Relaxed crystal structures

FeSb2 (Pnnm), no spin, relaxed in r2SCAN+rVV10:
{"group": "Pnnm", "cell": {"a": 5.78, "b": 6.488, "c": 3.133}, "sites": [["Fe", "2a", 0, 0, 0], ["Sb", "4g", 0.1897, 0.3554, 0]]}

Ti2Fe3Sb2 (R3m), relaxed in r2SCAN+rVV10:
{"group": "R3m", "cell": {"a": 4.18, "c": 20.318}, "sites": [["Ti", "3a", 0, 0, 0.001], ["Ti", "3a", 0, 0, 0.5078], ["Fe", "3a", 0, 0, 0.1261], ["Fe", "3a", 0, 0, 0.6327], ["Fe", "3a", 0, 0, 0.3803], ["Sb", "3a", 0, 0, 0.2513], ["Sb", "3a", 0, 0, 0.7598]]}

Ti2Fe3Sb2 (R3m), no spin, relaxed in r2SCAN+rVV10:
{"group": "R3m", "cell": {"a": 4.177, "c": 20.307}, "sites": [["Ti", "3a", 0, 0, 0.001], ["Ti", "3a", 0, 0, 0.5078], ["Fe", "3a", 0, 0, 0.1261], ["Fe", "3a", 0, 0, 0.6328], ["Fe", "3a", 0, 0, 0.3803], ["Sb", "3a", 0, 0, 0.2513], ["Sb", "3a", 0, 0, 0.7597]]}

TaFeBi (F-43m), no spin, relaxed in r2SCAN+rVV10:
{"group": "F-43m", "cell": {"a": 6.016}, "sites": [["Ta", "4a", 0, 0, 0], ["Bi", "4b", 0.5, 0.5, 0.5], ["Fe", "4c", 0.25, 0.25, 0.25]]}

WFeSn (F-43m), relaxed in r2SCAN+rVV10:
{"group": "F-43m", "cell": {"a": 5.828}, "sites": [["W", "4a", 0, 0, 0], ["Sn", "4b", 0.5, 0.5, 0.5], ["Fe", "4c", 0.25, 0.25, 0.25]]}

V3Fe2RuSb3 (Imm2), relaxed in r2SCAN+rVV10:
{"group": "Imm2", "cell": {"a": 4.144, "b": 12.446, "c": 5.882}, "sites": [["Ru", "2a", 0, 0, 0], ["Fe", "4d", 0, 0.3321, 0.0043], ["V", "4d", 0, 0.1689, 0.255], ["V", "2b", 0, 0.5, 0.2487], ["Sb", "4d", 0, 0.1706, 0.7465], ["Sb", "2b", 0, 0.5, 0.7665]]}

Ta2VFe3Sb3 (Imm2), relaxed in r2SCAN+rVV10:
{"group": "Imm2", "cell": {"a": 4.14, "b": 12.389, "c": 5.851}, "sites": [["V", "2a", 0, 0, 0], ["Ta", "4d", 0, 0.333, -0.0051], ["Fe", "4d", 0, 0.164, 0.2427], ["Fe", "2b", 0, 0.5, 0.2509], ["Sb", "2a", 0, 0, 0.501], ["Sb", "4d", 0, 0.3355, 0.4944]]}
